Relaxed structures: Fm-3m Li2S(111) on F-43m GaP(111)B

4 cells of Li2S(111) on 4 of GaP(111)B, with [01-1] along [10-1]; the film is strained by −4.0% and −4.0% in the plane and +1.7% along its normal. The learned potential PET-MAD placed the film on the substrate, for up to three pairs of terminations. DFT then relaxed up to 6 Å on each side of the interface, with the rest of the substrate held and the rest of the film rigid, and the same atoms of each slab alone.

The interface (32 Ga, 48 Li, 32 P and 24 S atoms), relaxed in r2SCAN+rVV10:
136
Lattice="7.6854 0 0 -3.8427 6.6558 0 0 0 56" pbc="T T F"
Ga 1.921 1.27 6.563
Ga 0.139 4.359 6.561
Ga 3.709 4.362 6.561
P -0.211 2.099 6.663
P 4.053 2.099 6.662
P -1.918 5.549 6.732
P 1.922 5.79 6.665
Ga -0.006 2.216 9.054
Ga 3.852 2.216 9.055
Ga -1.919 5.549 9.143
Ga 1.924 5.557 9.056
P 3.851 0.005 9.881
P 7.681 0.006 9.88
P 1.923 3.329 9.869
P 5.765 3.322 9.88
Ga 0 0 12.224
Ga 3.843 0 12.224
Ga -1.921 3.328 12.224
Ga 1.921 3.328 12.224
P 1.921 1.109 13.009
P 5.764 1.109 13.009
P 0 4.437 13.009
P 3.843 4.437 13.009
Ga 1.921 1.109 15.362
Ga 5.764 1.109 15.362
Ga 0 4.437 15.362
Ga 3.843 4.437 15.362
P 0 2.219 16.146
P 3.843 2.219 16.146
P -1.921 5.546 16.146
P 1.921 5.546 16.146
Ga 0 2.219 18.499
Ga 3.843 2.219 18.499
Ga -1.921 5.546 18.499
Ga 1.921 5.546 18.499
P 0 0 19.284
P 3.843 0 19.284
P -1.921 3.328 19.284
P 1.921 3.328 19.284
Ga 0 0 21.637
Ga 3.843 0 21.637
Ga -1.921 3.328 21.637
Ga 1.921 3.328 21.637
P 1.921 1.109 22.421
P 5.764 1.109 22.421
P 0 4.437 22.421
P 3.843 4.437 22.421
Ga 1.918 1.113 24.773
Ga 5.761 1.109 24.777
Ga 0.002 4.435 24.773
Ga 3.836 4.434 24.773
P -1.924 5.546 25.514
P -0.001 2.22 25.566
P 3.838 2.218 25.567
P 1.919 5.544 25.567
Ga -1.926 5.545 27.842
Ga -0.079 2.182 27.922
Ga 3.905 2.172 27.923
Ga 1.921 5.627 27.923
P 1.916 3.326 28.641
P -1.934 3.353 28.803
P -3.822 6.647 28.801
P -0.025 6.636 28.804
Li 5.761 1.109 30.493
Li 1.953 0.568 30.591
Li -0.498 4.666 30.588
Li 4.273 4.751 30.592
Ga 1.914 3.324 30.944
S 0.111 2.295 32.039
S 3.706 2.277 32.04
S 1.926 5.4 32.04
S -1.929 5.543 32.208
Li 5.744 3.346 32.82
Li -0.02 6.632 32.82
Li -3.825 6.651 32.828
Li 1.914 3.323 33.323
Li -0.023 2.212 34.609
Li 3.844 2.204 34.608
Li -1.928 5.542 34.573
Li 1.917 5.556 34.608
S 7.671 0.002 35.433
S 5.753 3.315 35.433
S 0.001 6.654 35.434
S 1.913 3.324 35.559
Li 1.913 1.105 36.328
Li 5.756 1.105 36.328
Li -0.008 4.433 36.328
Li 3.835 4.433 36.328
Li 1.914 3.324 37.944
Li 5.756 3.324 37.944
Li -0.008 6.652 37.944
Li 3.835 6.652 37.944
S 1.913 1.105 38.797
S 5.756 1.105 38.797
S -0.008 4.433 38.797
S 3.835 4.433 38.797
Li -0.008 2.214 39.651
Li 3.835 2.214 39.651
Li -1.929 5.542 39.651
Li 1.913 5.542 39.651
Li 1.914 1.105 41.267
Li 5.756 1.105 41.267
Li -0.008 4.433 41.267
Li 3.835 4.433 41.267
S -0.008 2.214 42.121
S 3.835 2.214 42.121
S -1.929 5.542 42.121
S 1.913 5.542 42.121
Li 1.913 3.324 42.974
Li 5.756 3.324 42.974
Li -0.008 6.652 42.974
Li 3.835 6.652 42.974
Li -0.008 2.214 44.591
Li 3.835 2.214 44.591
Li -1.929 5.542 44.591
Li 1.914 5.542 44.591
S 1.913 3.322 45.427
S 5.756 3.322 45.427
S -0.008 6.65 45.427
S 3.834 6.65 45.427
Li 1.914 1.103 46.287
Li 5.757 1.103 46.287
Li -0.007 4.431 46.287
Li 3.835 4.431 46.287
Li 3.834 0.003 47.884
Li 7.677 0.003 47.884
Li 1.913 3.331 47.884
Li 5.756 3.331 47.884
S 1.914 1.108 48.772
S 5.757 1.108 48.772
S -0.008 4.436 48.772
S 3.835 4.436 48.772
Li -0.007 2.217 49.507
Li 3.836 2.217 49.507
Li -1.929 5.545 49.507
Li 1.914 5.545 49.507

The strained slab of Fm-3m Li2S(111) alone (48 Li and 24 S atoms), relaxed in r2SCAN+rVV10:
72
Lattice="7.6854 0 0 -3.8427 6.6558 0 0 0 32" pbc="T T F"
Li 1.912 1.104 6.957
Li 5.757 1.105 6.958
Li -0.01 4.431 6.957
Li 3.833 4.432 6.957
S -0.01 2.213 7.69
S 3.836 2.212 7.69
S -1.931 5.541 7.692
S 1.912 5.543 7.69
Li 1.912 3.323 8.571
Li 5.755 3.323 8.573
Li -0.01 6.65 8.573
Li 3.834 6.651 8.573
Li -0.011 2.213 10.168
Li 3.832 2.213 10.168
Li -1.932 5.541 10.166
Li 1.911 5.541 10.168
S 1.91 3.322 11.028
S 5.752 3.322 11.028
S -0.012 6.65 11.028
S 3.831 6.65 11.028
Li 1.909 1.103 11.864
Li 5.751 1.103 11.864
Li -0.013 4.431 11.864
Li 3.83 4.431 11.864
Li 1.909 3.322 13.481
Li 5.752 3.322 13.481
Li -0.012 6.65 13.481
Li 3.83 6.65 13.481
S 1.909 1.103 14.334
S 5.752 1.103 14.334
S -0.012 4.431 14.334
S 3.83 4.431 14.334
Li -0.013 2.212 15.187
Li 3.83 2.212 15.187
Li -1.934 5.54 15.187
Li 1.909 5.54 15.187
Li 1.909 1.103 16.804
Li 5.752 1.103 16.804
Li -0.012 4.431 16.804
Li 3.83 4.431 16.804
S -0.012 2.212 17.657
S 3.83 2.212 17.657
S -1.934 5.54 17.657
S 1.909 5.54 17.657
Li 1.909 3.322 18.511
Li 5.751 3.322 18.511
Li -0.013 6.65 18.511
Li 3.83 6.65 18.511
Li -0.012 2.212 20.127
Li 3.83 2.212 20.127
Li -1.934 5.54 20.127
Li 1.909 5.54 20.127
S 1.909 3.32 20.964
S 5.751 3.32 20.964
S -0.013 6.648 20.964
S 3.83 6.648 20.964
Li 1.91 1.101 21.824
Li 5.752 1.101 21.824
Li -0.012 4.429 21.824
Li 3.831 4.429 21.824
Li 3.83 0.001 23.42
Li 7.672 0.001 23.42
Li 1.908 3.329 23.42
Li 5.751 3.329 23.42
S 1.909 1.106 24.308
S 5.752 1.106 24.308
S -0.012 4.434 24.308
S 3.831 4.434 24.308
Li -0.012 2.215 25.043
Li 3.831 2.215 25.043
Li -1.933 5.543 25.043
Li 1.91 5.543 25.043

The interface (32 Ga, 48 Li, 32 P and 24 S atoms), relaxed in r2SCAN+rVV10:
136
Lattice="7.6854 0 0 -3.8427 6.6558 0 0 0 60.48" pbc="T T F"
P 3.844 4.443 7.533
Ga 3.846 2.469 9.049
Ga -2.137 5.426 9.055
Ga 2.137 5.429 9.053
P 3.84 0.002 9.519
Ga 0.003 2.227 9.848
P 1.94 3.34 10.142
P 5.75 3.339 10.146
P 3.843 6.647 10.142
Ga 3.841 0.005 12.067
Ga -0.001 0.017 12.479
Ga -1.903 3.321 12.48
Ga 1.908 3.322 12.48
P 1.972 1.081 13.138
P 5.71 1.078 13.138
P 0.001 4.501 13.138
P 3.844 4.438 13.183
Ga 1.921 1.109 15.504
Ga 5.764 1.109 15.504
Ga 0 4.437 15.504
Ga 3.843 4.437 15.504
P 0 2.219 16.288
P 3.843 2.219 16.288
P -1.921 5.546 16.288
P 1.921 5.546 16.288
Ga 0 2.219 18.641
Ga 3.843 2.219 18.641
Ga -1.921 5.546 18.641
Ga 1.921 5.546 18.641
P 0 0 19.425
P 3.843 0 19.425
P -1.921 3.328 19.425
P 1.921 3.328 19.425
Ga 0 0 21.779
Ga 3.843 0 21.779
Ga -1.921 3.328 21.779
Ga 1.921 3.328 21.779
P 1.921 1.109 22.563
P 5.764 1.109 22.563
P 0 4.437 22.563
P 3.843 4.437 22.563
Ga 1.921 1.109 24.916
Ga 5.764 1.109 24.916
Ga 0 4.437 24.916
Ga 3.843 4.437 24.916
P 0 2.219 25.701
P 3.843 2.219 25.701
P -1.921 5.546 25.701
P 1.921 5.546 25.701
Ga -0.001 2.2 28.052
Ga 3.842 2.217 28.063
Ga -1.938 5.553 28.052
Ga 1.935 5.553 28.053
P -1.901 3.338 28.844
P 1.898 3.338 28.844
P -0.002 6.629 28.843
P 3.841 6.654 28.811
Ga 3.84 0.436 31.144
Ga 2.298 3.106 31.145
Ga 5.381 3.105 31.145
Ga 3.84 6.652 31.147
P 1.858 1.071 32.128
P 5.821 1.071 32.128
P 3.84 4.503 32.129
Li 1.92 1.093 34.737
Li 5.734 1.093 34.736
Li 3.827 4.395 34.736
Li -0.017 4.41 34.864
S -0.015 2.193 35.638
S -1.934 5.519 35.637
S 1.904 5.519 35.636
S 3.828 2.192 35.66
Li 1.916 3.296 36.499
Li 5.742 3.295 36.499
Li -0.014 6.638 36.498
Li 3.828 6.628 36.478
Li -0.015 2.189 38.095
Li 3.828 2.19 38.105
Li -1.937 5.519 38.095
Li 1.906 5.518 38.094
S 1.906 3.3 38.988
S 5.75 3.3 38.989
S -0.015 6.626 38.988
S 3.828 6.627 38.982
Li 1.907 1.08 39.84
Li 5.75 1.08 39.84
Li -0.014 4.408 39.84
Li 3.829 4.408 39.84
Li 1.907 3.299 41.457
Li 5.75 3.299 41.457
Li -0.014 6.627 41.457
Li 3.829 6.627 41.457
S 1.907 1.08 42.31
S 5.75 1.08 42.31
S -0.014 4.408 42.31
S 3.829 4.408 42.31
Li -0.014 2.189 43.164
Li 3.828 2.189 43.164
Li -1.936 5.517 43.164
Li 1.907 5.517 43.164
Li 1.907 1.08 44.781
Li 5.75 1.08 44.781
Li -0.014 4.408 44.781
Li 3.829 4.408 44.781
S -0.014 2.189 45.634
S 3.829 2.189 45.634
S -1.935 5.517 45.634
S 1.907 5.517 45.634
Li 1.907 3.299 46.487
Li 5.75 3.299 46.487
Li -0.014 6.627 46.487
Li 3.829 6.627 46.487
Li -0.014 2.189 48.104
Li 3.829 2.189 48.104
Li -1.935 5.517 48.104
Li 1.907 5.517 48.104
S 1.907 3.297 48.94
S 5.75 3.297 48.94
S -0.014 6.625 48.94
S 3.828 6.625 48.94
Li 1.908 1.078 49.8
Li 5.751 1.078 49.8
Li -0.013 4.406 49.8
Li 3.829 4.406 49.8
Li 1.907 3.306 51.397
Li 5.749 3.306 51.397
Li -0.015 6.634 51.397
Li 3.828 6.634 51.397
S 1.908 1.083 52.285
S 5.75 1.083 52.285
S -0.014 4.411 52.285
S 3.829 4.411 52.285
Li -0.013 2.192 53.02
Li 3.829 2.192 53.02
Li -1.935 5.52 53.02
Li 1.908 5.52 53.02
